Relaxed structures from a DFT study of Re vacancy in Re2Al (I4/mmm)

They can include metastable forms and reference structures, such as a clean host or a free molecule. Learned potentials proposed many of the starting structures, and made any amorphous part.

A periodic cell (Al32Re63), relaxed in r2SCAN:
95
Lattice="0 -11.9363 0 -11.9363 0 0 -5.9681 -5.9681 -9.5668" pbc="T T T"
Al -8.951 -14.915 -9.564
Al -5.97 -14.915 -9.564
Al -8.951 -11.942 -9.564
Al -5.97 -11.942 -9.564
Al -14.915 -8.952 -9.564
Al -11.942 -8.952 -9.564
Al -14.915 -5.97 -9.564
Al -11.942 -5.97 -9.564
Re -16.421 -16.421 -7.961
Re -13.429 -16.413 -7.951
Re -10.436 -16.422 -7.961
Re -7.46 -16.427 -7.968
Re -16.413 -13.429 -7.951
Re -13.429 -13.429 -7.953
Re -10.445 -13.429 -7.951
Re -16.421 -10.436 -7.961
Re -13.429 -10.445 -7.951
Re -10.436 -10.436 -7.961
Re -7.46 -10.43 -7.968
Re -16.427 -7.461 -7.968
Re -10.43 -7.461 -7.968
Re -7.46 -13.429 -7.94
Re -13.429 -7.461 -7.94
Re -7.46 -7.461 -7.872
Re -14.919 -14.919 -6.41
Re -11.939 -14.919 -6.41
Re -8.954 -14.928 -6.41
Re -5.967 -14.928 -6.41
Re -14.919 -11.939 -6.41
Re -11.939 -11.939 -6.41
Re -8.954 -11.93 -6.41
Re -5.967 -11.93 -6.41
Re -14.928 -8.954 -6.41
Re -11.93 -8.954 -6.41
Re -8.965 -8.965 -6.393
Re -5.956 -8.965 -6.393
Re -14.928 -5.967 -6.41
Re -11.93 -5.967 -6.41
Re -8.965 -5.956 -6.393
Re -5.956 -5.956 -6.393
Al -13.429 -13.429 -4.754
Al -10.452 -13.429 -4.788
Al -7.461 -13.429 -4.788
Al -4.469 -13.429 -4.788
Al -13.429 -10.452 -4.788
Al -10.468 -10.468 -4.769
Al -4.453 -10.468 -4.769
Al -7.461 -10.439 -4.79
Al -13.429 -7.461 -4.788
Al -10.439 -7.461 -4.79
Al -7.461 -7.461 -4.781
Al -4.482 -7.461 -4.79
Al -13.429 -4.469 -4.788
Al -10.468 -4.453 -4.769
Al -7.461 -4.482 -4.79
Al -4.453 -4.453 -4.769
Re -8.948 -11.927 -3.167
Re -5.973 -11.927 -3.167
Re -8.961 -8.961 -3.165
Re -5.961 -8.961 -3.165
Re -11.926 -8.948 -3.167
Re -2.995 -8.948 -3.167
Re -11.926 -5.973 -3.167
Re -8.961 -5.961 -3.165
Re -5.961 -5.961 -3.165
Re -2.995 -5.973 -3.167
Re -8.948 -2.995 -3.167
Re -5.973 -2.995 -3.167
Re -11.963 -11.963 -3.111
Re -2.959 -11.963 -3.111
Re -11.963 -2.959 -3.111
Re -2.959 -2.959 -3.111
Re -1.492 -10.415 -1.658
Re -1.492 -4.506 -1.657
Re -10.415 -1.492 -1.657
Re -4.506 -1.492 -1.657
Re -10.444 -10.444 -1.599
Re -7.461 -10.445 -1.617
Re -4.477 -10.444 -1.599
Re -10.445 -7.461 -1.617
Re -7.461 -7.461 -1.626
Re -4.476 -7.461 -1.617
Re -1.492 -7.461 -1.622
Re -10.444 -4.477 -1.598
Re -7.461 -4.476 -1.617
Re -4.477 -4.477 -1.598
Re -7.461 -1.492 -1.622
Al -2.933 -2.934 -0.054
Al -0.051 -2.934 -0.054
Al -2.933 -0.051 -0.054
Al -0.051 -0.051 -0.054
Al -8.951 -8.951 -0.001
Al -5.97 -8.951 -0.001
Al -8.951 -5.97 0
Al -5.97 -5.97 0

A periodic cell (Al32Re63), relaxed in r2SCAN:
95
Lattice="0 -11.9363 0 -11.9363 0 0 -5.9681 -5.9681 -9.5668" pbc="T T T"
Al -14.914 -14.915 -9.563
Al -11.944 -14.914 -9.564
Al -14.913 -11.945 -9.565
Al -8.949 -11.927 -9.565
Al -11.925 -8.951 -9.565
Al -9.019 -17.853 -9.543
Al -17.852 -9.02 -9.543
Re -7.467 -7.468 -8.061
Re -7.461 -16.412 -7.972
Re -10.439 -10.44 -7.959
Re -7.464 -10.437 -7.975
Re -16.411 -7.462 -7.972
Re -10.436 -7.465 -7.975
Re -16.407 -16.408 -7.941
Re -13.427 -16.41 -7.942
Re -10.454 -16.398 -7.937
Re -16.409 -13.428 -7.942
Re -13.428 -13.429 -7.945
Re -10.447 -13.432 -7.944
Re -7.459 -13.432 -7.946
Re -16.397 -10.455 -7.937
Re -13.431 -10.448 -7.944
Re -13.431 -7.46 -7.946
Re -8.942 -8.944 -6.474
Re -14.917 -14.918 -6.404
Re -11.942 -14.914 -6.392
Re -8.949 -14.923 -6.405
Re -5.971 -14.926 -6.406
Re -14.913 -11.943 -6.393
Re -11.934 -11.935 -6.412
Re -8.952 -11.931 -6.423
Re -5.973 -11.93 -6.416
Re -14.922 -8.95 -6.405
Re -11.93 -8.953 -6.423
Re -5.977 -8.944 -6.435
Re -14.924 -5.972 -6.406
Re -11.929 -5.974 -6.416
Re -8.943 -5.978 -6.435
Re -5.984 -5.985 -6.438
Al -10.449 -13.423 -4.784
Al -7.455 -13.426 -4.78
Al -4.476 -13.429 -4.782
Al -13.421 -10.45 -4.784
Al -10.446 -10.447 -4.789
Al -7.46 -10.43 -4.803
Al -4.478 -10.448 -4.784
Al -13.425 -7.456 -4.78
Al -10.429 -7.462 -4.803
Al -7.458 -7.459 -4.796
Al -4.494 -7.453 -4.795
Al -13.428 -4.477 -4.782
Al -10.447 -4.479 -4.784
Al -7.452 -4.495 -4.795
Al -4.484 -4.485 -4.79
Al -13.431 -13.432 -4.74
Re -8.949 -11.924 -3.168
Re -5.966 -11.93 -3.154
Re -11.923 -8.95 -3.168
Re -8.954 -8.956 -3.178
Re -5.967 -8.952 -3.175
Re -2.997 -8.947 -3.171
Re -11.929 -5.967 -3.154
Re -8.951 -5.968 -3.175
Re -2.998 -5.967 -3.152
Re -8.946 -2.998 -3.171
Re -5.966 -2.999 -3.152
Re -3.013 -3.014 -3.156
Re -11.947 -11.948 -3.121
Re -2.987 -11.936 -3.136
Re -5.959 -5.96 -3.148
Re -11.934 -2.988 -3.136
Re -10.432 -10.433 -1.602
Re -7.461 -10.438 -1.619
Re -4.486 -10.425 -1.602
Re -1.495 -10.421 -1.645
Re -10.437 -7.462 -1.619
Re -7.462 -7.463 -1.627
Re -4.477 -7.465 -1.613
Re -1.493 -7.463 -1.627
Re -10.424 -4.487 -1.602
Re -7.463 -4.479 -1.613
Re -4.466 -4.467 -1.576
Re -1.499 -4.487 -1.633
Re -10.42 -1.496 -1.645
Re -7.462 -1.494 -1.627
Re -4.486 -1.5 -1.633
Al -1.611 -1.612 -1.483
Al -11.896 -11.897 0
Al -8.939 -11.932 -0.001
Al -11.93 -8.94 -0.001
Al -2.987 -8.938 0.001
Al -11.935 -5.978 -0.002
Al -5.971 -5.972 0
Al -8.937 -2.989 0.001
Al -5.977 0 -0.002

A periodic cell (Al32Re63), relaxed in r2SCAN:
95
Lattice="0 -11.9363 0 -11.9363 0 0 -5.9681 -5.9681 -9.5668" pbc="T T T"
Al -17.85 -17.857 -9.563
Al -14.916 -14.918 -9.56
Al -11.939 -14.913 -9.557
Al -11.947 -11.964 -9.56
Al -14.917 -11.942 -9.56
Al -11.873 -8.87 -9.489
Al -11.92 -5.992 -9.511
Al -9.075 -6.034 -9.464
Re -13.434 -16.409 -7.951
Re -7.466 -16.422 -7.994
Re -7.459 -13.434 -7.954
Re -10.423 -10.451 -7.962
Re -7.457 -10.457 -7.994
Re -16.413 -10.447 -7.952
Re -13.425 -10.44 -7.968
Re -16.427 -7.46 -7.964
Re -7.455 -7.477 -7.969
Re -16.409 -16.406 -7.944
Re -10.452 -16.382 -7.9
Re -16.411 -13.434 -7.939
Re -13.432 -13.43 -7.943
Re -10.443 -13.425 -7.93
Re -13.461 -7.457 -7.907
Re -11.901 -8.93 -6.458
Re -8.98 -8.915 -6.471
Re -8.978 -5.993 -6.453
Re -14.914 -14.924 -6.393
Re -11.95 -14.912 -6.393
Re -8.934 -14.92 -6.4
Re -5.984 -14.935 -6.408
Re -14.913 -11.927 -6.408
Re -11.943 -11.934 -6.408
Re -8.937 -11.931 -6.406
Re -5.977 -11.931 -6.409
Re -14.934 -8.961 -6.407
Re -5.971 -8.965 -6.411
Re -14.936 -5.964 -6.4
Re -11.906 -5.999 -6.45
Re -5.972 -5.962 -6.408
Al -10.437 -13.426 -4.785
Al -7.452 -13.427 -4.777
Al -4.491 -13.429 -4.791
Al -4.48 -10.451 -4.783
Al -13.399 -10.414 -4.807
Al -10.434 -10.436 -4.791
Al -7.487 -10.406 -4.814
Al -13.42 -7.467 -4.778
Al -10.434 -7.464 -4.815
Al -7.463 -7.463 -4.789
Al -4.493 -7.464 -4.788
Al -13.411 -4.506 -4.794
Al -10.443 -4.478 -4.775
Al -7.485 -4.515 -4.807
Al -4.48 -4.471 -4.774
Al -13.428 -13.422 -4.745
Re -11.915 -11.914 -3.17
Re -8.93 -11.921 -3.161
Re -5.988 -11.913 -3.183
Re -3.003 -11.901 -3.197
Re -11.917 -8.951 -3.157
Re -8.95 -8.95 -3.162
Re -5.969 -8.963 -3.159
Re -3.001 -8.958 -3.162
Re -11.915 -5.983 -3.166
Re -8.946 -5.969 -3.156
Re -5.976 -5.969 -3.162
Re -2.998 -5.973 -3.162
Re -11.93 -3.011 -3.159
Re -8.929 -2.999 -3.156
Re -5.987 -3.011 -3.17
Re -2.995 -3.012 -3.18
Re -10.43 -1.492 -1.658
Re -4.467 -1.494 -1.695
Al -1.521 -1.476 -1.687
Re -4.481 -10.456 -1.578
Re -1.501 -10.456 -1.639
Re -10.426 -10.433 -1.603
Re -7.45 -10.446 -1.595
Re -10.434 -7.462 -1.607
Re -7.461 -7.464 -1.609
Re -4.483 -7.467 -1.617
Re -1.491 -7.462 -1.637
Re -10.433 -4.489 -1.603
Re -7.445 -4.472 -1.588
Re -4.492 -4.492 -1.59
Re -1.504 -4.48 -1.608
Re -7.437 -1.491 -1.601
Al -8.951 -11.935 -0.001
Al -11.936 -8.951 -0.008
Al -2.985 -8.947 -0.006
Al -11.923 -5.995 -0.005
Al -2.986 -6.014 -0.006
Al -11.897 -3.008 -0.011
Al -8.951 -2.983 -0.005
Re -3.004 -2.903 -0.023

A periodic cell (Al32Re63), relaxed in r2SCAN:
95
Lattice="0 -11.9363 0 -11.9363 0 0 -5.9681 -5.9681 -9.5668" pbc="T T T"
Al -17.846 -17.838 -9.551
Al -11.938 -14.919 -9.563
Al -11.959 -11.981 -9.564
Al -11.969 -8.968 -9.56
Al -10.315 -7.331 -8.066
Re -13.447 -16.404 -7.96
Re -7.465 -16.425 -7.999
Re -13.438 -13.435 -7.951
Re -7.454 -13.437 -7.955
Re -16.412 -10.455 -7.957
Re -13.436 -10.458 -7.968
Re -10.445 -10.475 -7.957
Re -7.445 -10.48 -7.997
Re -16.417 -7.456 -7.963
Re -7.463 -7.443 -7.996
Re -16.398 -16.401 -7.949
Re -10.438 -16.412 -7.926
Re -16.405 -13.437 -7.944
Re -10.446 -13.434 -7.93
Re -13.443 -7.458 -7.926
Re -11.916 -8.952 -6.452
Re -8.947 -8.954 -6.454
Re -14.915 -14.92 -6.385
Re -11.949 -14.925 -6.409
Re -8.934 -14.928 -6.413
Re -5.974 -14.935 -6.415
Re -11.956 -11.95 -6.4
Re -14.919 -11.937 -6.406
Re -8.936 -11.943 -6.408
Re -5.966 -11.94 -6.404
Re -14.929 -8.963 -6.415
Re -5.977 -8.961 -6.438
Re -14.929 -5.961 -6.399
Re -11.938 -5.964 -6.423
Re -5.963 -5.955 -6.415
Re -8.907 -5.938 -6.413
Al -10.451 -13.439 -4.789
Al -7.442 -13.437 -4.774
Al -4.482 -13.435 -4.777
Al -4.482 -10.453 -4.788
Al -13.417 -10.437 -4.797
Al -10.447 -10.447 -4.798
Al -7.465 -10.426 -4.811
Al -13.42 -7.471 -4.785
Al -10.431 -7.459 -4.837
Al -7.453 -7.467 -4.797
Al -4.492 -7.469 -4.8
Al -13.424 -4.479 -4.776
Al -10.454 -4.469 -4.777
Al -7.452 -4.484 -4.786
Al -4.469 -4.457 -4.763
Al -13.44 -13.427 -4.737
Re -11.933 -11.932 -3.15
Re -8.941 -11.929 -3.175
Re -5.972 -11.923 -3.158
Re -3.028 -11.906 -3.161
Re -11.922 -8.957 -3.165
Re -8.956 -8.952 -3.189
Re -5.961 -8.967 -3.158
Re -3 -8.96 -3.161
Re -11.915 -5.982 -3.174
Re -8.952 -5.969 -3.168
Re -5.968 -5.972 -3.169
Re -2.998 -5.975 -3.165
Re -8.942 -2.994 -3.159
Re -11.955 -2.983 -3.121
Re -5.957 -2.993 -3.135
Re -2.987 -2.986 -3.12
Re -4.469 -10.457 -1.575
Re -10.424 -10.436 -1.614
Re -7.472 -10.433 -1.625
Re -1.496 -10.444 -1.648
Re -10.432 -7.467 -1.623
Re -7.465 -7.468 -1.63
Re -4.48 -7.469 -1.619
Re -1.489 -7.466 -1.644
Re -10.435 -4.49 -1.606
Re -7.459 -4.487 -1.617
Re -4.49 -4.512 -1.577
Re -1.489 -4.506 -1.616
Re -10.428 -1.49 -1.647
Re -7.453 -1.488 -1.61
Re -4.471 -1.474 -1.578
Al -1.619 -1.363 -1.508
Al -8.951 -11.931 -0.004
Al -6.025 -11.87 -0.023
Al -11.933 -8.95 -0.011
Al -2.983 -8.969 -0.003
Al -8.951 -8.946 -0.003
Al -11.912 -6.013 -0.009
Al -8.951 -5.983 -0.004
Al -2.983 -6.041 -0.003
Al -11.902 -2.999 -0.013
Al -8.951 -2.989 -0.004
Re -2.983 -2.997 -0.004
